Relaxed structures from a DFT study of Ti at the Σ3 (111)[1-10] symmetric tilt grain boundary in fcc Al

They can include metastable forms and reference structures, such as a clean host or a free molecule. Learned potentials proposed many of the starting structures, and made any amorphous part.

A periodic cell (Al143Ti), relaxed in r2SCAN with the first 12 atoms held:
144
Lattice="8.4739 4.8924 0 -8.4739 4.8924 0 0 0 27.7267" pbc="T T T"
Al -2.119 1.224 0
Al 0.706 1.223 0
Al -6.356 3.67 0
Al -3.531 3.669 0
Al -0.706 3.669 0
Al 2.118 3.669 0
Al 4.943 3.669 0
Al -4.943 6.116 0
Al -2.118 6.116 0
Al 0.706 6.116 0
Al 3.531 6.116 0
Al -0.706 8.562 0
Al -0.706 0.408 2.325
Al -4.941 2.855 2.324
Al -2.118 2.856 2.323
Al 0.708 2.855 2.324
Al 3.535 2.855 2.326
Al -6.354 5.301 2.324
Al -3.528 5.304 2.326
Al -0.704 5.302 2.323
Al 2.12 5.3 2.323
Al 4.945 5.301 2.323
Al -2.117 7.748 2.327
Al 0.706 7.747 2.325
Al -3.524 2.046 4.627
Al -0.7 2.042 4.623
Al 2.128 2.041 4.627
Al -7.765 4.487 4.625
Al -4.936 4.492 4.627
Al -2.111 4.491 4.625
Al 0.716 4.487 4.627
Al 3.54 4.488 4.625
Al 6.361 4.487 4.629
Al -3.524 6.935 4.642
Al -0.702 6.935 4.629
Al 2.125 6.934 4.623
Al -2.115 1.236 6.93
Al 0.706 1.221 6.929
Al -6.358 3.67 6.929
Al -3.527 3.685 6.933
Al -0.689 3.671 6.93
Al 2.134 3.665 6.933
Al 0.718 6.112 6.93
Al 3.54 6.13 6.93
Al -0.709 8.56 6.935
Al 4.949 3.673 6.956
Al -4.94 6.118 6.956
Al -2.112 6.119 6.956
Al 0.73 2.842 9.24
Al -4.941 2.881 9.24
Al -2.11 2.881 9.24
Al -6.375 5.289 9.234
Al -0.675 5.287 9.236
Al 2.146 5.295 9.24
Al 4.947 5.334 9.236
Al 7.751 5.296 9.24
Al 0.694 7.734 9.24
Al 3.551 2.845 9.281
Al -3.528 5.322 9.281
Al -2.128 7.741 9.282
Al -3.52 2.048 11.537
Al -0.694 2.044 11.542
Al 2.144 2.042 11.549
Al -7.759 4.49 11.539
Al -4.927 4.505 11.549
Al -2.109 4.501 11.547
Al 0.719 4.49 11.537
Al 3.55 4.485 11.547
Al 6.354 4.481 11.546
Al -0.71 6.932 11.546
Al 2.13 6.938 11.542
Ti -3.521 6.937 11.621
Al -2.099 1.219 13.865
Al 0.728 1.241 13.866
Al -3.514 3.642 13.871
Al -6.328 3.679 13.866
Al -0.704 3.681 13.866
Al 2.103 3.698 13.871
Al 4.959 3.683 13.876
Al -4.935 6.12 13.878
Al -2.099 6.123 13.876
Al 0.712 6.135 13.865
Al 3.542 6.112 13.866
Al -0.66 8.588 13.872
Al -3.517 2.041 16.19
Al -0.695 2.046 16.186
Al 2.132 2.051 16.183
Al -7.751 4.494 16.19
Al -4.926 4.49 16.183
Al -2.111 4.49 16.181
Al 0.715 4.495 16.19
Al 3.539 4.489 16.181
Al 6.373 4.49 16.18
Al -3.517 6.939 16.205
Al -0.693 6.943 16.18
Al 2.131 6.937 16.186
Al -0.693 0.416 18.493
Al -4.931 2.854 18.493
Al -2.108 2.857 18.492
Al 0.712 2.864 18.493
Al 3.537 2.863 18.485
Al -6.341 5.308 18.492
Al -3.52 5.301 18.485
Al -0.697 5.309 18.489
Al 2.126 5.307 18.492
Al 4.955 5.303 18.489
Al -2.104 7.755 18.482
Al 0.72 7.754 18.493
Al -2.112 1.228 20.8
Al 0.715 1.227 20.798
Al -6.348 3.675 20.798
Al -3.523 3.675 20.799
Al -0.698 3.676 20.801
Al 2.128 3.673 20.799
Al 4.95 3.671 20.794
Al -4.934 6.121 20.796
Al -2.114 6.121 20.794
Al 0.714 6.118 20.8
Al 3.541 6.119 20.801
Al -0.702 8.564 20.8
Al -3.527 2.041 23.105
Al -0.702 2.042 23.106
Al 2.125 2.041 23.106
Al -7.764 4.487 23.103
Al -4.938 4.489 23.106
Al -2.113 4.489 23.106
Al 0.711 4.487 23.105
Al 3.537 4.488 23.106
Al 6.359 4.486 23.107
Al -3.525 6.934 23.111
Al -0.703 6.934 23.107
Al 2.123 6.934 23.106
Al -0.706 0.408 25.404
Al -4.942 2.855 25.405
Al -2.117 2.855 25.406
Al 0.708 2.855 25.405
Al 3.533 2.855 25.408
Al -6.357 5.299 25.407
Al -3.529 5.302 25.409
Al -0.703 5.301 25.407
Al 2.12 5.301 25.406
Al 4.946 5.303 25.407
Al -2.118 7.747 25.408
Al 0.706 7.747 25.404

A periodic cell (Al143Ti), relaxed in r2SCAN with the first 12 atoms held:
144
Lattice="8.4739 4.8924 0 -8.4739 4.8924 0 0 0 27.7267" pbc="T T T"
Al -2.119 1.224 0
Al 0.706 1.223 0
Al -6.356 3.67 0
Al -3.531 3.669 0
Al -0.706 3.669 0
Al 2.118 3.669 0
Al 4.943 3.669 0
Al -4.943 6.116 0
Al -2.118 6.116 0
Al 0.706 6.116 0
Al 3.531 6.116 0
Al -0.706 8.562 0
Al -0.704 0.409 2.324
Al -4.938 2.856 2.326
Al -2.116 2.855 2.323
Al 0.71 2.857 2.326
Al 3.535 2.856 2.323
Al -6.352 5.302 2.323
Al -3.527 5.303 2.322
Al -0.705 5.301 2.322
Al 2.121 5.302 2.323
Al 4.945 5.301 2.322
Al -2.116 7.748 2.325
Al 0.708 7.748 2.324
Al -3.524 2.043 4.623
Al -0.699 2.044 4.623
Al 2.129 2.042 4.626
Al -7.758 4.491 4.622
Al -4.934 4.492 4.626
Al -2.112 4.491 4.622
Al 0.713 4.488 4.623
Al 3.539 4.487 4.622
Al 6.363 4.488 4.625
Al -3.522 6.936 4.627
Al -0.7 6.936 4.625
Al 2.127 6.935 4.623
Al -2.11 1.228 6.931
Al 0.716 1.227 6.935
Al -6.347 3.676 6.935
Al -3.523 3.677 6.934
Al -0.694 3.673 6.934
Al 2.129 3.673 6.934
Al 4.95 3.672 6.937
Al -4.936 6.12 6.949
Al -2.113 6.12 6.937
Al 0.715 6.12 6.931
Al 3.54 6.124 6.934
Al -0.7 8.565 6.932
Al -0.706 0.407 9.237
Al -4.937 2.867 9.239
Al -2.1 2.855 9.236
Al 0.721 2.853 9.239
Al -0.69 5.299 9.236
Al 2.129 5.315 9.236
Al 4.95 5.315 9.236
Al -2.117 7.747 9.241
Al 0.705 7.747 9.237
Al 3.538 2.861 9.258
Al -6.354 5.301 9.258
Al -3.521 5.303 9.258
Al -0.677 2.028 11.544
Al -3.512 2.069 11.543
Al -2.077 4.475 11.535
Al 0.742 4.486 11.543
Al 3.543 4.526 11.535
Al 6.345 4.486 11.544
Al -0.71 6.922 11.544
Al 2.124 6.961 11.544
Al 0.691 9.368 11.535
Al 2.14 2.038 11.569
Al -4.933 4.504 11.569
Al -3.528 6.933 11.572
Al -2.103 1.232 13.871
Al 0.739 1.222 13.871
Al -6.34 3.699 13.871
Al -3.514 3.697 13.869
Al -0.694 3.681 13.869
Al 2.151 3.67 13.869
Al 4.942 3.667 13.869
Ti -4.927 6.125 13.864
Al -2.121 6.115 13.869
Al 0.721 6.125 13.871
Al 3.547 6.12 13.869
Al -0.689 8.572 13.871
Al -0.676 2.027 16.193
Al 2.144 2.042 16.166
Al -3.511 2.069 16.193
Al -4.928 4.505 16.166
Al -2.076 4.475 16.2
Al 0.742 4.487 16.193
Al 3.543 4.527 16.2
Al 6.343 4.485 16.193
Al -3.532 6.931 16.163
Al -0.712 6.92 16.194
Al 2.123 6.963 16.193
Al 0.689 9.367 16.203
Al -4.934 2.87 18.495
Al -2.099 2.857 18.498
Al 0.724 2.854 18.495
Al 3.542 2.863 18.475
Al -6.351 5.303 18.479
Al -3.518 5.305 18.475
Al -0.689 5.299 18.499
Al 2.131 5.316 18.498
Al 4.951 5.316 18.499
Al 7.769 5.298 18.498
Al -2.118 7.747 18.495
Al 0.705 7.749 18.498
Al -2.113 1.228 20.801
Al 0.715 1.226 20.799
Al -6.348 3.676 20.799
Al -3.523 3.676 20.799
Al -0.695 3.672 20.798
Al 2.128 3.672 20.799
Al 4.947 3.672 20.797
Al -4.937 6.119 20.783
Al -2.114 6.118 20.797
Al 0.713 6.118 20.801
Al 3.538 6.124 20.798
Al -0.703 8.563 20.802
Al -3.53 2.041 23.106
Al -0.703 2.041 23.107
Al 2.123 2.039 23.105
Al -7.763 4.487 23.108
Al -4.94 4.488 23.105
Al -2.117 4.487 23.108
Al 0.709 4.485 23.106
Al 3.533 4.486 23.108
Al 6.358 4.487 23.107
Al -3.529 6.932 23.104
Al -0.703 6.933 23.107
Al 2.122 6.932 23.107
Al -0.706 0.408 25.406
Al -4.943 2.854 25.404
Al -2.119 2.855 25.407
Al 0.706 2.854 25.404
Al 3.53 2.852 25.407
Al -6.357 5.299 25.407
Al -3.533 5.3 25.407
Al -0.707 5.301 25.408
Al 2.119 5.3 25.407
Al 4.943 5.299 25.408
Al -2.12 7.746 25.403
Al 0.707 7.747 25.406

A slab (Al143Ti), relaxed in r2SCAN with the first 12 atoms held:
144
Lattice="8.4739 4.8924 0 -8.4739 4.8924 0 0 0 38.86" pbc="T T F"
Al -2.118 1.223 20.611
Al 0.707 1.223 20.611
Al -6.355 3.669 20.611
Al -3.53 3.669 20.611
Al -0.706 3.669 20.611
Al 2.119 3.669 20.611
Al 4.944 3.669 20.611
Al -4.943 6.115 20.611
Al -2.118 6.115 20.611
Al 0.707 6.115 20.611
Al 3.531 6.115 20.611
Al -0.706 8.561 20.611
Al -2.115 1.225 6.695
Al 0.71 1.224 6.695
Al -6.351 3.671 6.694
Al -3.527 3.671 6.695
Al -0.703 3.67 6.696
Al 2.122 3.67 6.695
Al 4.946 3.671 6.696
Al -4.939 6.117 6.695
Al -2.115 6.117 6.696
Al 0.709 6.117 6.695
Al 3.534 6.118 6.695
Al -0.703 8.562 6.695
Al -3.527 2.04 9.031
Al -0.703 2.04 9.032
Al 2.122 2.04 9.031
Al -7.764 4.486 9.031
Al -4.94 4.486 9.03
Al -2.115 4.486 9.03
Al 0.709 4.487 9.031
Al 3.534 4.486 9.032
Al 6.36 4.485 9.031
Al -3.527 6.932 9.03
Al -0.703 6.932 9.03
Al 2.122 6.933 9.031
Al -2.119 2.853 11.342
Al 0.706 2.853 11.342
Al 3.53 2.852 11.342
Al -6.356 5.299 11.341
Al -3.531 5.299 11.343
Al -0.707 5.299 11.341
Al 2.118 5.299 11.343
Al 4.943 5.299 11.342
Al 7.767 5.299 11.343
Al -2.119 7.745 11.341
Al 0.706 7.745 11.343
Al 3.53 7.745 11.341
Al -2.117 1.224 13.665
Al 0.708 1.222 13.665
Al -6.354 3.669 13.665
Al -3.529 3.669 13.667
Al -0.704 3.67 13.666
Al 2.121 3.669 13.665
Al 4.945 3.67 13.666
Al -4.942 6.116 13.667
Al -2.116 6.116 13.667
Al 0.707 6.115 13.666
Al 3.532 6.117 13.665
Al -0.705 8.562 13.666
Al -3.525 2.04 15.984
Al -0.7 2.041 15.983
Al 2.123 2.042 15.984
Al -7.763 4.487 15.983
Al -4.938 4.487 15.983
Al -2.112 4.487 15.983
Al 0.712 4.488 15.983
Al 3.536 4.487 15.983
Al 6.362 4.487 15.983
Al -3.525 6.934 15.983
Al -0.7 6.934 15.984
Al 2.124 6.933 15.983
Al -2.119 2.852 18.286
Al 0.706 2.853 18.289
Al 3.529 2.853 18.286
Al -6.358 5.298 18.286
Al -3.533 5.298 18.283
Al -0.707 5.299 18.286
Al 2.117 5.299 18.287
Al 4.942 5.299 18.289
Al 7.767 5.298 18.287
Al -2.119 7.745 18.286
Al 0.704 7.745 18.288
Al 3.529 7.744 18.286
Al -0.705 0.408 22.938
Al -4.94 2.856 22.939
Al -2.118 2.857 22.941
Al 0.711 2.852 22.939
Al 3.535 2.852 22.941
Al -6.351 5.3 22.939
Al -0.706 5.3 22.94
Al 2.12 5.299 22.938
Al 4.945 5.304 22.939
Al -2.118 7.745 22.94
Al 0.705 7.745 22.934
Al -3.528 5.301 22.956
Al -3.53 2.047 25.24
Al -0.693 2.035 25.241
Al 2.128 2.033 25.24
Al 0.715 4.476 25.24
Al 3.535 4.496 25.241
Al 6.354 4.494 25.24
Al -0.711 6.927 25.242
Al 2.108 6.927 25.239
Al 0.699 9.369 25.239
Al -4.949 4.48 25.256
Al -2.111 4.482 25.256
Al -3.528 6.937 25.256
Al -2.111 1.246 27.56
Al 0.723 1.204 27.561
Al -3.529 3.679 27.581
Al -0.681 3.654 27.565
Al 2.143 3.663 27.56
Al 4.944 3.696 27.565
Al -4.932 6.11 27.581
Al -2.128 6.109 27.578
Al 0.691 6.098 27.559
Al 3.524 6.137 27.561
Al 2.093 8.545 27.564
Al -0.728 8.556 27.559
Al 3.542 2.832 29.882
Al -4.93 2.874 29.879
Al -2.13 2.873 29.882
Al 0.711 2.853 29.866
Al -6.33 5.299 29.879
Ti -3.528 5.3 29.866
Al -0.729 5.303 29.88
Al 2.118 5.301 29.873
Al 4.946 5.302 29.866
Al 7.77 5.297 29.873
Al -2.126 7.722 29.88
Al 0.702 7.743 29.866
Al -0.727 2.039 32.195
Al 2.091 2.054 32.244
Al -7.753 4.503 32.195
Al -4.94 4.485 32.215
Al -2.119 4.482 32.214
Al 0.697 4.503 32.199
Al 3.522 4.464 32.195
Al 6.368 4.465 32.199
Al -3.532 6.93 32.214
Al -0.671 6.95 32.243
Al 2.143 6.933 32.195
Al 4.944 6.896 32.244

A slab (Al143Ti), relaxed in r2SCAN with the first 12 atoms held:
144
Lattice="8.4739 4.8924 0 -8.4739 4.8924 0 0 0 38.86" pbc="T T F"
Al -2.118 1.223 20.611
Al 0.707 1.223 20.611
Al -6.355 3.669 20.611
Al -3.53 3.669 20.611
Al -0.706 3.669 20.611
Al 2.119 3.669 20.611
Al 4.944 3.669 20.611
Al -4.943 6.115 20.611
Al -2.118 6.115 20.611
Al 0.707 6.115 20.611
Al 3.531 6.115 20.611
Al -0.706 8.561 20.611
Al -2.115 1.224 6.691
Al 0.709 1.225 6.691
Al -6.352 3.67 6.691
Al -3.528 3.67 6.694
Al -0.704 3.67 6.692
Al 2.12 3.671 6.694
Al 4.946 3.671 6.697
Al -4.941 6.116 6.697
Al -2.116 6.117 6.697
Al 0.709 6.117 6.691
Al 3.533 6.117 6.692
Al -0.703 8.563 6.692
Al -3.528 2.039 9.028
Al -0.703 2.039 9.028
Al 2.12 2.04 9.03
Al -7.765 4.486 9.028
Al -4.941 4.485 9.03
Al -2.116 4.484 9.029
Al 0.709 4.486 9.028
Al 3.532 4.487 9.029
Al 6.359 4.487 9.03
Al -3.528 6.932 9.031
Al -0.702 6.932 9.03
Al 2.121 6.932 9.028
Al -2.12 2.852 11.341
Al 0.704 2.852 11.341
Al 3.529 2.853 11.34
Al -6.357 5.299 11.34
Al -3.532 5.298 11.34
Al -0.707 5.298 11.34
Al 2.117 5.299 11.341
Al 4.942 5.299 11.34
Al 7.767 5.299 11.341
Al -2.12 7.745 11.341
Al 0.705 7.745 11.341
Al 3.529 7.745 11.341
Al -2.117 1.223 13.665
Al 0.707 1.223 13.666
Al -6.354 3.669 13.666
Al -3.53 3.67 13.664
Al -0.705 3.669 13.665
Al 2.12 3.669 13.664
Al 4.944 3.671 13.664
Al -4.943 6.115 13.664
Al -2.117 6.115 13.664
Al 0.707 6.116 13.665
Al 3.531 6.116 13.665
Al -0.705 8.562 13.665
Al -3.525 2.041 15.982
Al -0.701 2.042 15.982
Al 2.123 2.041 15.984
Al -7.762 4.487 15.983
Al -4.938 4.487 15.983
Al -2.112 4.487 15.983
Al 0.712 4.487 15.982
Al 3.536 4.488 15.983
Al 6.36 4.488 15.983
Al -3.525 6.933 15.983
Al -0.701 6.933 15.983
Al 2.124 6.933 15.982
Al -2.118 2.852 18.287
Al 0.705 2.853 18.287
Al 3.529 2.853 18.287
Al -6.357 5.299 18.287
Al -3.532 5.298 18.287
Al -0.707 5.299 18.288
Al 2.118 5.3 18.287
Al 4.943 5.299 18.288
Al 7.766 5.299 18.286
Al -2.12 7.745 18.285
Al 0.705 7.744 18.286
Al 3.53 7.745 18.287
Al -0.705 0.408 22.936
Al -2.118 2.854 22.938
Al 0.706 2.853 22.937
Al 3.532 2.852 22.944
Al -6.353 5.301 22.939
Al -3.531 5.301 22.944
Al -0.707 5.301 22.94
Al 2.119 5.299 22.938
Al 4.944 5.298 22.94
Al -2.117 7.746 22.942
Al 0.708 7.746 22.936
Al 3.531 7.745 22.936
Al -3.53 2.043 25.244
Al -0.706 2.037 25.248
Al 2.121 2.036 25.248
Al -4.943 4.486 25.248
Al -2.118 4.486 25.244
Al 0.712 4.481 25.244
Al 3.533 4.483 25.244
Al 6.353 4.482 25.247
Al -0.709 6.929 25.247
Al 2.118 6.93 25.248
Al 0.701 9.373 25.241
Al -3.532 6.929 25.256
Al -2.12 1.234 27.565
Al 0.695 1.21 27.564
Al -3.531 3.68 27.571
Al -0.694 3.665 27.565
Al 2.129 3.662 27.571
Al 4.943 3.679 27.567
Al -4.956 6.107 27.566
Al -2.109 6.108 27.567
Al 0.716 6.106 27.565
Al 3.534 6.127 27.565
Al -0.714 8.556 27.573
Al 2.103 8.557 27.564
Al 0.721 2.828 29.875
Al 3.541 2.847 29.887
Al -4.957 2.877 29.875
Al -2.105 2.879 29.876
Al -6.383 5.283 29.873
Al -3.531 5.31 29.887
Al -0.679 5.283 29.873
Al 2.149 5.296 29.876
Al 4.943 5.33 29.874
Al 7.738 5.295 29.874
Al -2.13 7.738 29.887
Al 0.688 7.721 29.874
Ti -3.533 6.928 32.116
Al -0.705 2.037 32.23
Al 2.137 2.033 32.228
Al -7.759 4.488 32.182
Al -4.938 4.501 32.228
Al -2.123 4.501 32.227
Al 0.7 4.49 32.181
Al 3.544 4.47 32.227
Al 6.344 4.469 32.228
Al -0.724 6.927 32.228
Al 2.119 6.93 32.23
Al 4.946 6.92 32.181

A slab (Al143Ti), relaxed in r2SCAN with the first 12 atoms held:
144
Lattice="8.4739 4.8924 0 -8.4739 4.8924 0 0 0 38.86" pbc="T T F"
Al -2.118 1.223 20.611
Al 0.707 1.223 20.611
Al -6.355 3.669 20.611
Al -3.53 3.669 20.611
Al -0.706 3.669 20.611
Al 2.119 3.669 20.611
Al 4.944 3.669 20.611
Al -4.943 6.115 20.611
Al -2.118 6.115 20.611
Al 0.707 6.115 20.611
Al 3.531 6.115 20.611
Al -0.706 8.561 20.611
Al -2.105 1.23 6.679
Al 0.738 1.226 6.679
Al -6.337 3.694 6.679
Al -3.522 3.693 6.681
Al -0.7 3.682 6.728
Al 2.144 3.664 6.681
Al 4.945 3.664 6.681
Al -2.121 6.118 6.681
Al 0.72 6.123 6.679
Al 3.546 6.113 6.728
Al -0.683 8.574 6.727
Ti -4.929 6.123 6.787
Al -0.677 2.021 9.034
Al 2.143 2.039 9.019
Al -3.505 2.074 9.033
Al -4.93 4.504 9.019
Al -2.077 4.476 9.036
Al 0.75 4.489 9.033
Al 3.544 4.524 9.036
Al 6.34 4.488 9.036
Al -3.529 6.931 9.019
Al -0.711 6.914 9.036
Al 2.119 6.964 9.034
Al 0.691 9.368 9.036
Al -4.933 2.871 11.339
Al -2.097 2.855 11.345
Al 0.726 2.853 11.339
Al 3.541 2.87 11.342
Al -6.358 5.298 11.343
Al -3.511 5.3 11.342
Al -0.687 5.298 11.346
Al 2.131 5.317 11.345
Al 4.952 5.317 11.346
Al 7.768 5.294 11.347
Al -2.116 7.747 11.339
Al 0.701 7.748 11.347
Al -2.109 1.227 13.662
Al 0.717 1.226 13.662
Al -6.346 3.676 13.662
Al -3.52 3.677 13.666
Al -0.691 3.672 13.666
Al 2.131 3.673 13.666
Al 4.952 3.673 13.664
Al -4.934 6.12 13.654
Al -2.11 6.12 13.664
Al 0.716 6.121 13.662
Al 3.542 6.126 13.666
Al -0.701 8.564 13.669
Al -3.523 2.042 15.982
Al -0.699 2.042 15.983
Al 2.128 2.041 15.978
Al -7.758 4.49 15.981
Al -4.936 4.491 15.978
Al -2.111 4.49 15.983
Al 0.714 4.489 15.982
Al 3.54 4.487 15.983
Al 6.365 4.49 15.983
Al -3.522 6.935 15.98
Al -0.696 6.936 15.983
Al 2.126 6.934 15.983
Al -0.705 0.407 18.286
Al -4.941 2.854 18.286
Al -2.117 2.854 18.288
Al 0.707 2.854 18.286
Al 3.532 2.853 18.287
Al -6.355 5.299 18.286
Al -3.53 5.3 18.287
Al -0.705 5.301 18.287
Al 2.12 5.3 18.287
Al 4.945 5.3 18.287
Al -2.116 7.747 18.284
Al 0.707 7.746 18.286
Al -0.704 0.409 22.938
Al -4.941 2.855 22.939
Al -2.116 2.854 22.939
Al 0.709 2.854 22.939
Al 3.534 2.856 22.938
Al -6.353 5.301 22.938
Al -3.527 5.301 22.938
Al -0.703 5.301 22.939
Al 2.121 5.301 22.939
Al 4.946 5.302 22.939
Al -2.114 7.748 22.939
Al 0.709 7.747 22.938
Al -3.531 2.038 25.246
Al -0.706 2.037 25.246
Al 2.119 2.038 25.246
Al -7.768 4.484 25.246
Al -4.943 4.484 25.246
Al -2.119 4.484 25.247
Al 0.707 4.484 25.246
Al 3.531 4.484 25.247
Al 6.356 4.484 25.245
Al -3.53 6.931 25.245
Al -0.706 6.93 25.245
Al 2.118 6.931 25.246
Al -2.117 1.223 27.569
Al 0.707 1.223 27.569
Al -6.354 3.669 27.569
Al -3.53 3.669 27.57
Al -0.706 3.67 27.569
Al 2.119 3.67 27.57
Al 4.945 3.67 27.569
Al -4.942 6.116 27.568
Al -2.116 6.116 27.569
Al 0.707 6.116 27.569
Al 3.532 6.115 27.569
Al -0.704 8.562 27.569
Al -0.702 0.409 29.88
Al -4.939 2.855 29.88
Al -2.114 2.855 29.88
Al 0.709 2.856 29.88
Al 3.534 2.856 29.878
Al -6.352 5.302 29.878
Al -3.527 5.301 29.878
Al -0.701 5.302 29.88
Al 2.122 5.303 29.88
Al 4.948 5.303 29.88
Al -2.114 7.749 29.879
Al 0.71 7.748 29.88
Al -3.525 2.041 32.217
Al -0.7 2.041 32.217
Al 2.124 2.042 32.211
Al -7.762 4.488 32.215
Al -4.937 4.488 32.211
Al -2.111 4.487 32.215
Al 0.712 4.488 32.217
Al 3.537 4.489 32.215
Al 6.361 4.488 32.217
Al -3.524 6.934 32.212
Al -0.7 6.933 32.217
Al 2.124 6.934 32.217
